Relaxed structures from a DFT study of these cases:
- solid Zr(C8H16NO)4 (C8H16NO has SMILES CC(C)N=C([O-])C(C)(C)C); molecular crystal, 2 formula units per primitive cell
- gaseous Zr(C8H16NO)4 (C8H16NO has SMILES CC(C)N=C([O-])C(C)(C)C); 2 formula units per primitive cell

They can include metastable forms, forms that only their symmetry keeps from distorting, and reference structures, such as a clean host or a free molecule. Many lattices were held, and may come from another functional.

The crystal (Zr(C8H16NO)4), relaxed in rev-vdW-DF2 with the lattice free:
{"group": "Cc", "cell": {"a": 20.067, "b": 14.983, "c": 12.102, "beta": 99.21}, "sites": [["C", "4a", 0.0159, 0.2876, 0.913], ["C", "4a", 0.0691, 0.4917, 0.3261], ["C", "4a", 0.0778, 0.382, 0.691], ["C", "4a", 0.0816, 0.2916, 0.8639], ["C", "4a", 0.1108, 0.4689, 0.7411], ["C", "4a", 0.1121, 0.4622, 0.1472], ["C", "4a", 0.1217, 0.1277, 0.5948], ["C", "4a", 0.122, 0.2053, 0.8881], ["C", "4a", 0.142, 0.2358, 0.348], ["C", "4a", 0.1542, 0.0209, 0.1828], ["C", "4a", 0.172, 0.2334, 0.4725], ["C", "4a", 0.1772, 0.0558, 0.6135], ["C", "4a", 0.1847, 0.4525, 0.7966], ["C", "4a", 0.1914, 0.0159, 0.5022], ["C", "4a", 0.1979, 0.3253, 0.515], ["C", "4a", 0.2418, 0.0967, 0.6805], ["C", "4a", 0.2722, 0.2761, 0.1118], ["C", "4a", 0.3243, 0.1892, 0.2862], ["C", "4a", 0.3331, 0.2677, 0.2069], ["C", "4a", 0.3375, 0.3541, 0.2762], ["C", "4a", 0.3595, 0.3129, 0.715], ["C", "4a", 0.3663, 0.0985, 0.933], ["C", "4a", 0.375, 0.111, 0.0598], ["C", "4a", 0.3878, 0.4647, 0.9891], ["C", "4a", 0.3987, 0.256, 0.1576], ["C", "4a", 0.4081, 0.0284, 0.1189], ["C", "4a", 0.4354, 0.2892, 0.7353], ["C", "4a", 0.4395, 0.4422, 0.9131], ["C", "4a", 0.4426, 0.1961, 0.6855], ["C", "4a", 0.4642, 0.2871, 0.8609], ["C", "4a", 0.4755, 0.3558, 0.6743], ["C", "4a", 0.4989, 0.4924, 0.4283], ["H", "4a", 0.0161, 0.4818, 0.2876], ["H", "4a", 0.0242, 0.0074, 0.0158], ["H", "4a", 0.0271, 0.2769, 0.0041], ["H", "4a", 0.029, 0.1637, 0.1844], ["H", "4a", 0.0357, 0.0115, 0.3739], ["H", "4a", 0.0609, 0.4473, 0.1032], ["H", "4a", 0.0697, 0.4667, 0.9009], ["H", "4a", 0.0892, 0.4259, 0.3545], ["H", "4a", 0.0943, 0.1487, 0.8446], ["H", "4a", 0.0967, 0.2782, 0.3351], ["H", "4a", 0.1097, 0.0552, 0.137], ["H", "4a", 0.1121, 0.3466, 0.9057], ["H", "4a", 0.1274, 0.1682, 0.3175], ["H", "4a", 0.1314, 0.1919, 0.9789], ["H", "4a", 0.1346, 0.3997, 0.1844], ["H", "4a", 0.141, 0.0033, 0.7622], ["H", "4a", 0.1423, 0.4858, 0.0848], ["H", "4a", 0.1449, 0.0106, 0.9528], ["H", "4a", 0.1568, 0.3744, 0.5028], ["H", "4a", 0.1712, 0.2106, 0.8588], ["H", "4a", 0.1788, 0.2624, 0.298], ["H", "4a", 0.1897, 0.4029, 0.8645], ["H", "4a", 0.1954, 0.0699, 0.2012], ["H", "4a", 0.2063, 0.4843, 0.3325], ["H", "4a", 0.2139, 0.0637, 0.4497], ["H", "4a", 0.2154, 0.4298, 0.7343], ["H", "4a", 0.2156, 0.1876, 0.4837], ["H", "4a", 0.2179, 0.3221, 0.6052], ["H", "4a", 0.2257, 0.2869, 0.1478], ["H", "4a", 0.227, 0.0402, 0.0206], ["H", "4a", 0.2318, 0.1238, 0.7608], ["H", "4a", 0.2388, 0.3478, 0.4707], ["H", "4a", 0.2631, 0.1506, 0.6351], ["H", "4a", 0.2643, 0.2169, 0.0577], ["H", "4a", 0.2786, 0.3341, 0.0584], ["H", "4a", 0.2806, 0.2023, 0.3286], ["H", "4a", 0.2807, 0.0445, 0.6991], ["H", "4a", 0.2898, 0.3635, 0.3092], ["H", "4a", 0.3158, 0.1248, 0.2428], ["H", "4a", 0.3242, 0.1178, 0.0828], ["H", "4a", 0.3309, 0.2689, 0.7634], ["H", "4a", 0.3346, 0.0394, 0.9081], ["H", "4a", 0.3397, 0.303, 0.6254], ["H", "4a", 0.3417, 0.1572, 0.8891], ["H", "4a", 0.3437, 0.42, 0.971], ["H", "4a", 0.3457, 0.4128, 0.2254], ["H", "4a", 0.3489, 0.3823, 0.7356], ["H", "4a", 0.3692, 0.1824, 0.3512], ["H", "4a", 0.3699, 0.466, 0.4757], ["H", "4a", 0.3773, 0.0312, 0.5933], ["H", "4a", 0.3791, 0.351, 0.3472], ["H", "4a", 0.4103, 0.4559, 0.0775], ["H", "4a", 0.4134, 0.035, 0.2107], ["H", "4a", 0.4143, 0.4482, 0.8257], ["H", "4a", 0.4148, 0.1457, 0.7261], ["H", "4a", 0.4158, 0.0897, 0.9063], ["H", "4a", 0.4219, 0.1974, 0.5954], ["H", "4a", 0.4552, 0.3547, 0.5842], ["H", "4a", 0.4585, 0.0186, 0.0961], ["H", "4a", 0.4729, 0.425, 0.7038], ["H", "4a", 0.4814, 0.4244, 0.4044], ["H", "4a", 0.4842, 0.2677, 0.3746], ["H", "4a", 0.4873, 0.1496, 0.3972], ["H", "4a", 0.4957, 0.1749, 0.6954], ["N", "4a", 0.0669, 0.3074, 0.7431], ["N", "4a", 0.1207, 0.2021, 0.5364], ["N", "4a", 0.4151, 0.1906, 0.0942], ["N", "4a", 0.4643, 0.3511, 0.9356], ["O", "4a", 0.0566, 0.3797, 0.5829], ["O", "4a", 0.0685, 0.1167, 0.6433], ["O", "4a", 0.445, 0.3178, 0.1794], ["O", "4a", 0.493, 0.2131, 0.9018], ["Zr", "4a", 0.0164, 0.2415, 0.5776]]}

A free molecule (32 C, 64 H, 4 N, 4 O and 1 Zr atoms), relaxed in rev-vdW-DF2:
105
pbc="F F F"
H -1.32 2.678 -2.084
H -2.56 2.811 -3.375
H -1.106 1.804 -3.621
H -4.411 2.023 -1.812
H -4.192 0.522 -0.867
H -3.204 1.964 -0.493
H -3.93 -1.604 0.751
H -3.778 -3.117 1.692
H -2.593 -2.739 0.405
H -0.626 -2.944 2.038
H -1.82 -3.412 3.294
H -0.687 -2.063 3.585
H 0.561 2.949 2.061
H 1.72 3.416 3.349
H 0.584 2.063 3.605
H 3.903 1.621 0.858
H 3.715 3.135 1.791
H 2.568 2.747 0.473
H 1.386 -2.69 -2.015
H 2.663 -2.835 -3.268
H 1.213 -1.837 -3.569
H 4.216 -0.511 -0.742
H 4.47 -2.018 -1.67
H 3.227 -1.957 -0.385
H -2.324 -4.261 -3.375
H -2.033 -3.999 -1.632
H -0.723 -3.719 -2.794
H -0.829 -1.769 -4.412
H -2.394 -2.406 -4.974
H -2.25 -0.702 -4.481
H -4.245 -1.146 -2.773
H -4.066 -2.46 -1.587
H -4.279 -2.839 -3.312
H -1.774 3.387 2.753
H -3.479 3.478 3.282
H -3.076 3.306 1.55
H -2.484 0.069 4.415
H -3.095 1.67 4.892
H -1.4 1.479 4.38
H -4.617 1.274 1.457
H -4.976 1.586 3.172
H -4.474 -0.037 2.652
H 1.68 -3.371 2.824
H 3.367 -3.465 3.407
H 3.018 -3.304 1.662
H 4.57 -1.282 1.602
H 4.874 -1.576 3.331
H 4.394 0.043 2.777
H 2.351 -0.044 4.484
H 2.94 -1.644 4.991
H 1.264 -1.45 4.425
H 4.381 2.822 -3.19
H 4.327 1.128 -2.656
H 4.116 2.44 -1.473
H 2.382 0.689 -4.419
H 0.963 1.761 -4.393
H 2.547 2.391 -4.909
H 0.816 3.713 -2.782
H 2.436 4.249 -3.314
H 2.091 3.99 -1.581
H -3.09 0.406 -3.123
H -2.954 -1.226 3.039
H 2.869 1.236 3.116
H 3.176 -0.424 -3.033
O -0.69 -1.849 -0.997
O -1.181 1.596 0.974
O 1.154 -1.591 1.011
O 0.717 1.844 -0.989
N -1.655 0.028 -1.622
N -1.631 -0.472 1.576
N 1.586 0.479 1.619
N 1.7 -0.035 -1.574
C -1.849 2.132 -2.878
C -3.668 1.386 -1.305
C -3.213 -2.306 1.204
C -1.3 -2.565 2.82
C 1.215 2.569 2.858
C 3.168 2.32 1.289
C 1.936 -2.152 -2.8
C 3.71 -1.382 -1.188
C -1.806 -3.624 -2.64
C -1.917 -1.724 -4.252
C -3.805 -2.138 -2.606
C -2.787 3.004 2.567
C -2.431 1.142 4.189
C -4.311 1.036 2.487
C 2.699 -2.994 2.667
C 4.232 -1.032 2.619
C 2.301 -1.119 4.263
C 3.885 2.12 -2.5
C 2.046 1.711 -4.2
C 1.894 3.614 -2.595
C -2.59 0.929 -2.292
C -2.315 -1.592 2.22
C 2.249 1.601 2.282
C 2.657 -0.94 -2.209
C -2.277 -2.171 -2.819
C -2.855 1.478 2.743
C 2.768 -1.466 2.834
C 2.364 2.159 -2.758
C -1.551 -1.274 -1.797
C -1.884 0.811 1.749
C 1.831 -0.803 1.805
C 1.604 1.267 -1.757
Zr 0 0.001 0

A free molecule (32 C, 64 H, 4 N, 4 O and 1 Zr atoms), relaxed in rev-vdW-DF2:
105
pbc="F F F"
H -1.333 2.712 -2.009
H -2.566 2.872 -3.304
H -1.102 1.883 -3.568
H -4.424 2.029 -1.783
H -4.199 0.509 -0.869
H -3.226 1.951 -0.457
H -3.96 -1.553 0.743
H -3.823 -3.084 1.657
H -2.643 -2.702 0.367
H -0.668 -2.968 1.978
H -1.859 -3.438 3.236
H -0.7 -2.114 3.54
H 0.607 2.972 1.992
H 1.758 3.445 3.285
H 0.59 2.121 3.556
H 2.631 2.703 0.443
H 3.935 1.554 0.862
H 3.77 3.087 1.768
H 1.395 -2.716 -1.961
H 2.667 -2.879 -3.217
H 1.212 -1.891 -3.528
H 4.224 -0.511 -0.737
H 4.477 -2.033 -1.641
H 3.238 -1.952 -0.353
H -2.333 -4.216 -3.424
H -2.057 -3.976 -1.676
H -0.734 -3.689 -2.822
H -0.815 -1.716 -4.417
H -2.376 -2.341 -5.003
H -2.232 -0.644 -4.488
H -4.243 -1.099 -2.808
H -4.08 -2.421 -1.629
H -4.28 -2.788 -3.359
H -3.041 3.324 1.597
H -1.724 3.375 2.784
H -3.421 3.48 3.336
H -2.457 0.045 4.416
H -3.039 1.649 4.92
H -1.354 1.439 4.384
H -4.606 1.311 1.496
H -4.943 1.608 3.217
H -4.466 -0.015 2.674
H 2.99 -3.32 1.698
H 1.637 -3.369 2.844
H 3.316 -3.473 3.447
H 4.557 -1.307 1.64
H 4.841 -1.601 3.372
H 4.381 0.021 2.811
H 2.319 -0.035 4.49
H 2.885 -1.638 5.016
H 1.217 -1.429 4.427
H 4.382 2.781 -3.231
H 4.328 1.093 -2.678
H 4.129 2.418 -1.507
H 2.37 0.635 -4.418
H 0.952 1.707 -4.394
H 2.53 2.331 -4.932
H 0.822 3.683 -2.806
H 2.438 4.209 -3.359
H 2.108 3.972 -1.62
H -3.079 0.457 -3.123
H -2.958 -1.229 3.03
H 2.863 1.236 3.118
H 3.175 -0.464 -3.025
O -0.701 -1.838 -1.01
O -1.171 1.599 0.982
O 1.14 -1.597 1.021
O 0.732 1.836 -0.992
N -1.655 0.05 -1.618
N -1.638 -0.471 1.567
N 1.588 0.474 1.616
N 1.705 -0.053 -1.566
C -1.853 2.184 -2.821
C -3.68 1.387 -1.285
C -3.25 -2.273 1.178
C -1.328 -2.591 2.772
C 1.242 2.597 2.806
C 3.212 2.276 1.273
C 1.94 -2.19 -2.758
C 3.718 -1.39 -1.167
C -1.819 -3.59 -2.677
C -1.905 -1.67 -4.268
C -3.809 -2.094 -2.644
C -2.743 3.007 2.607
C -2.391 1.12 4.202
C -4.291 1.058 2.519
C 2.661 -3.001 2.697
C 4.211 -1.052 2.653
C 2.26 -1.111 4.276
C 3.889 2.088 -2.529
C 2.036 1.661 -4.21
C 1.901 3.584 -2.627
C -2.59 0.961 -2.274
C -2.333 -1.591 2.199
C 2.264 1.596 2.267
C 2.66 -0.966 -2.191
C -2.28 -2.132 -2.843
C -2.828 1.479 2.765
C 2.741 -1.473 2.854
C 2.367 2.126 -2.776
C -1.556 -1.251 -1.807
C -1.875 0.813 1.754
C 1.82 -0.809 1.813
C 1.612 1.248 -1.76
Zr 0 0 0
